Relaxed structures: P3121 BaZnO2(10-10) on P21/m PbTi3O7(001)

2 cells of BaZnO2(10-10) on 3 of PbTi3O7(001), with [0001] along [100]; the film is strained by −1.7% and −2.6% in the plane and +2.6% along its normal. The learned potential PET-MAD placed the film on the substrate, for up to three pairs of terminations. DFT then relaxed up to 6 Å on each side of the interface, with the rest of the substrate held and the rest of the film rigid, and the same atoms of each slab alone.

The strained slab of P3121 BaZnO2(10-10) alone (24 Ba, 48 O and 24 Zn atoms), relaxed in r2SCAN+rVV10:
96
Lattice="0 6.5848 0 -11.4238 0 0 0 0 33.6" pbc="T T F"
Ba -9.294 6.263 6.615
Ba -3.578 6.264 6.615
O -6.924 0.085 7.01
O -1.208 0.084 7.008
O -10.331 4.272 7.63
O -4.619 4.274 7.628
Ba -6.256 2.288 8.269
Ba -0.543 2.287 8.27
Zn -6.006 5.59 8.269
Zn -0.294 5.589 8.27
O -10.238 0.416 8.862
O -4.526 0.419 8.86
O -6.672 4.803 9.88
O -0.963 4.803 9.88
Ba -9.303 4.489 10.056
Ba -3.593 4.487 10.055
Zn -9.434 1.19 10.417
Zn -3.722 1.189 10.416
O -7.734 2.038 10.392
O -2.023 2.038 10.392
O -10.621 2.546 11.272
O -4.909 2.545 11.273
Zn -6.617 3.402 11.306
Zn -0.905 3.402 11.306
Ba -6.423 0.115 11.697
Ba -0.712 0.115 11.696
O -9.514 6.413 11.911
O -3.802 6.412 11.91
O -7.444 4.196 12.831
O -1.732 4.196 12.831
Ba -9.225 2.291 13.467
Ba -3.513 2.291 13.467
Zn -8.771 5.58 13.467
Zn -3.059 5.58 13.467
O -7.455 0.384 14.104
O -1.743 0.384 14.104
O -9.512 4.77 15.037
O -3.8 4.77 15.037
Ba -6.435 4.476 15.263
Ba -0.723 4.476 15.263
Zn -6.632 1.183 15.627
Zn -0.92 1.183 15.627
O -10.652 2.037 15.631
O -4.94 2.037 15.631
O -7.796 2.536 16.512
O -2.084 2.536 16.512
Zn -9.488 3.391 16.516
Zn -3.776 3.391 16.516
Ba -9.29 0.098 16.884
Ba -3.578 0.098 16.884
O -6.651 6.391 17.106
O -0.939 6.391 17.106
O -10.3 4.196 18.043
O -4.588 4.196 18.043
Ba -6.369 2.291 18.679
Ba -0.657 2.291 18.679
Zn -5.915 5.58 18.678
Zn -0.203 5.58 18.678
O -10.311 0.384 19.315
O -4.599 0.384 19.315
O -6.656 4.77 20.248
O -0.944 4.77 20.248
Ba -9.291 4.476 20.474
Ba -3.579 4.476 20.474
Zn -9.488 1.183 20.838
Zn -3.776 1.183 20.838
O -7.796 2.037 20.842
O -2.084 2.037 20.842
O -10.652 2.536 21.724
O -4.94 2.536 21.724
Zn -6.631 3.402 21.746
Zn -0.919 3.402 21.746
Ba -6.439 0.082 22.152
Ba -0.728 0.082 22.152
O -9.481 6.392 22.346
O -3.769 6.392 22.346
O -7.366 4.25 23.288
O -1.654 4.25 23.288
Ba -9.213 2.3 23.775
Ba -3.501 2.3 23.775
Zn -8.793 5.591 23.973
Zn -3.081 5.591 23.973
O -7.444 0.377 24.636
O -1.732 0.377 24.636
O -9.591 4.594 25.358
O -3.879 4.594 25.358
Ba -6.373 4.733 25.764
Ba -0.661 4.733 25.764
O -10.725 2.026 25.868
O -5.013 2.026 25.868
Zn -6.804 1.529 25.966
Zn -1.092 1.529 25.966
Zn -9.374 3.03 26.619
Zn -3.662 3.03 26.619
O -7.613 2.85 27.005
O -1.901 2.85 27.005
